Relaxed structures: Pm-3m FeNi3(111) on R3m Sb2TeSe2(0001)

3 cells of FeNi3(111) on 4 of Sb2TeSe2(0001), with [11-2] along [1-210]; the film is strained by −4.2% and −4.2% in the plane and +4.6% along its normal. The learned potential PET-MAD placed the film on the substrate, for up to three pairs of terminations. DFT then relaxed up to 6 Å on each side of the interface, with the rest of the substrate held and the rest of the film rigid, and the same atoms of each slab alone.

The interface (18 Fe, 54 Ni, 24 Sb, 24 Se and 12 Te atoms), relaxed in r2SCAN+rVV10:
132
Lattice="8.227 0 0 -4.1135 7.1247 0 0 0 53.76" pbc="T T F"
Se 0.005 2.375 6.98
Se 4.119 2.375 6.98
Se -2.052 5.937 6.98
Se 2.062 5.937 6.98
Sb 0.002 -0.001 8.475
Sb 4.116 -0.001 8.475
Sb -2.054 3.562 8.475
Sb 2.059 3.562 8.475
Se 2.062 1.19 10.306
Se 6.176 1.19 10.306
Se 0.006 4.752 10.306
Se 4.119 4.752 10.306
Sb 0 2.375 12.155
Sb 4.113 2.375 12.155
Sb -2.057 5.937 12.155
Sb 2.057 5.937 12.155
Te 0 0 13.924
Te 4.114 0 13.924
Te -2.057 3.562 13.924
Te 2.057 3.562 13.924
Se 2.057 1.188 16.912
Se 6.17 1.188 16.912
Se 0 4.75 16.912
Se 4.114 4.75 16.912
Sb 0 2.375 18.419
Sb 4.113 2.375 18.419
Sb -2.057 5.937 18.419
Sb 2.057 5.937 18.419
Se 0 0 20.226
Se 4.114 0 20.226
Se -2.057 3.562 20.226
Se 2.057 3.562 20.226
Sb 2.057 1.188 22.073
Sb 6.17 1.188 22.073
Sb 0 4.75 22.073
Sb 4.114 4.75 22.073
Te 0 2.375 23.843
Te 4.113 2.375 23.843
Te -2.057 5.937 23.843
Te 2.057 5.937 23.843
Se 0 0 26.831
Se 4.114 0 26.831
Se -2.057 3.562 26.831
Se 2.057 3.562 26.831
Sb 2.057 1.188 28.338
Sb 6.17 1.188 28.338
Sb 0 4.75 28.338
Sb 4.114 4.75 28.338
Se -0.016 2.353 30.174
Se 4.138 2.367 30.184
Se -2.052 5.944 30.214
Se 2.046 5.958 30.171
Sb 4.105 0.062 32.024
Sb -1.992 3.541 32.027
Sb 4.052 7.083 32.031
Sb 2.048 3.56 32.116
Te 1.954 1.19 33.94
Te 4.137 4.686 33.939
Te 0.021 4.831 33.942
Te 6.149 1.202 34.03
Ni 1.367 0.006 36.245
Ni -0.686 1.192 36.246
Fe 3.426 1.189 36.239
Ni 1.365 2.373 36.241
Fe -0.698 3.56 36.245
Ni 3.424 3.57 36.244
Ni 1.357 4.754 36.246
Ni 5.472 4.753 36.246
Ni -0.693 5.934 36.248
Fe 3.417 5.947 36.241
Ni 1.361 7.118 36.249
Ni 5.47 2.383 36.252
Ni 4.103 0.002 38.303
Ni 8.221 0 38.304
Ni 2.048 1.19 38.322
Fe 6.162 1.189 38.277
Ni -0.007 2.377 38.303
Ni 4.104 2.377 38.308
Fe 2.048 3.563 38.259
Ni 6.162 3.565 38.307
Ni -0.009 4.753 38.329
Ni 4.106 4.752 38.323
Fe -2.065 5.939 38.261
Ni 2.05 5.936 38.301
Fe 0.672 1.18 40.384
Ni 4.787 1.181 40.371
Ni 2.729 2.369 40.372
Ni 6.843 2.367 40.369
Ni 0.674 3.554 40.372
Fe 4.786 3.555 40.385
Ni -1.386 4.744 40.373
Ni 2.728 4.742 40.372
Fe 0.673 5.931 40.384
Ni 4.787 5.931 40.371
Ni -1.384 7.116 40.372
Ni 2.729 7.118 40.369
Fe 3.41 1.173 42.44
Ni 7.524 1.173 42.44
Ni 1.354 2.36 42.44
Ni 5.467 2.36 42.44
Fe -0.703 3.548 42.44
Ni 3.41 3.548 42.44
Ni 1.354 4.735 42.44
Ni 5.467 4.735 42.44
Ni -0.703 5.923 42.44
Fe 3.41 5.923 42.44
Ni -2.76 7.11 42.44
Ni 1.354 7.11 42.44
Ni 2.039 1.173 44.556
Fe 6.153 1.173 44.556
Ni -0.017 2.36 44.556
Ni 4.096 2.36 44.556
Fe 2.039 3.548 44.556
Ni 6.153 3.548 44.556
Ni -0.018 4.735 44.556
Ni 4.096 4.735 44.556
Fe -2.074 5.923 44.556
Ni 2.039 5.923 44.556
Ni -0.018 7.11 44.556
Ni 4.096 7.11 44.556
Fe 0.668 1.173 46.672
Ni 4.782 1.173 46.672
Ni 2.725 2.36 46.672
Ni 6.838 2.36 46.672
Ni 0.668 3.548 46.672
Fe 4.781 3.548 46.672
Ni -1.389 4.735 46.672
Ni 2.725 4.735 46.672
Fe 0.668 5.923 46.672
Ni 4.782 5.923 46.672
Ni -1.389 7.11 46.672
Ni 2.725 7.11 46.672

The strained slab of Pm-3m FeNi3(111) alone (18 Fe and 54 Ni atoms), relaxed in r2SCAN+rVV10:
72
Lattice="8.227 0 0 -4.1135 7.1247 0 0 0 24" pbc="T T F"
Fe 3.421 1.191 6.83
Fe -0.692 3.565 6.83
Fe 3.421 5.941 6.83
Ni 5.481 0.009 6.876
Ni 7.528 1.19 6.87
Ni 1.368 2.383 6.876
Ni 5.481 2.372 6.87
Ni 3.415 3.565 6.87
Ni 1.367 4.747 6.87
Ni -2.746 4.758 6.876
Ni -0.699 5.94 6.87
Ni -2.746 7.122 6.87
Ni 4.109 0.011 8.919
Ni 8.222 0.007 8.916
Ni 2.055 1.197 8.919
Fe 6.168 1.198 8.876
Ni -0.004 2.386 8.919
Ni 4.109 2.381 8.916
Ni -2.058 3.572 8.919
Fe 2.054 3.573 8.876
Ni -0.005 4.756 8.916
Ni 4.109 4.761 8.919
Fe -2.059 5.947 8.876
Ni 2.055 5.947 8.919
Ni 6.847 0.001 10.988
Fe 0.677 1.187 10.986
Ni 4.792 1.188 10.988
Ni 2.733 2.376 10.988
Ni 6.846 2.373 10.984
Ni 0.678 3.563 10.988
Fe 4.79 3.562 10.986
Ni 2.733 4.748 10.984
Ni -1.38 4.751 10.988
Fe 0.677 5.937 10.986
Ni 4.792 5.938 10.988
Ni -1.381 7.123 10.984
Ni 1.362 -0.001 13.058
Ni 5.476 -0.001 13.058
Fe 3.419 1.187 13.058
Ni 7.532 1.187 13.058
Ni 1.362 2.374 13.058
Ni 5.476 2.374 13.058
Fe -0.694 3.562 13.058
Ni 3.419 3.562 13.058
Ni 1.362 4.749 13.058
Ni 5.476 4.749 13.058
Ni -0.694 5.937 13.058
Fe 3.419 5.937 13.058
Ni 4.105 -0.001 15.174
Ni 8.218 -0.001 15.174
Ni 2.048 1.187 15.174
Fe 6.161 1.187 15.174
Ni -0.009 2.374 15.174
Ni 4.105 2.374 15.174
Fe 2.048 3.562 15.174
Ni 6.161 3.562 15.174
Ni -0.009 4.749 15.174
Ni 4.105 4.749 15.174
Fe -2.066 5.937 15.174
Ni 2.048 5.937 15.174
Ni 2.733 -0.001 17.29
Ni 6.847 -0.001 17.29
Fe 0.677 1.187 17.29
Ni 4.79 1.187 17.29
Ni 2.733 2.374 17.29
Ni 6.847 2.374 17.29
Ni 0.677 3.562 17.29
Fe 4.79 3.562 17.29
Ni -1.38 4.749 17.29
Ni 2.733 4.749 17.29
Fe 0.677 5.937 17.29
Ni 4.79 5.937 17.29
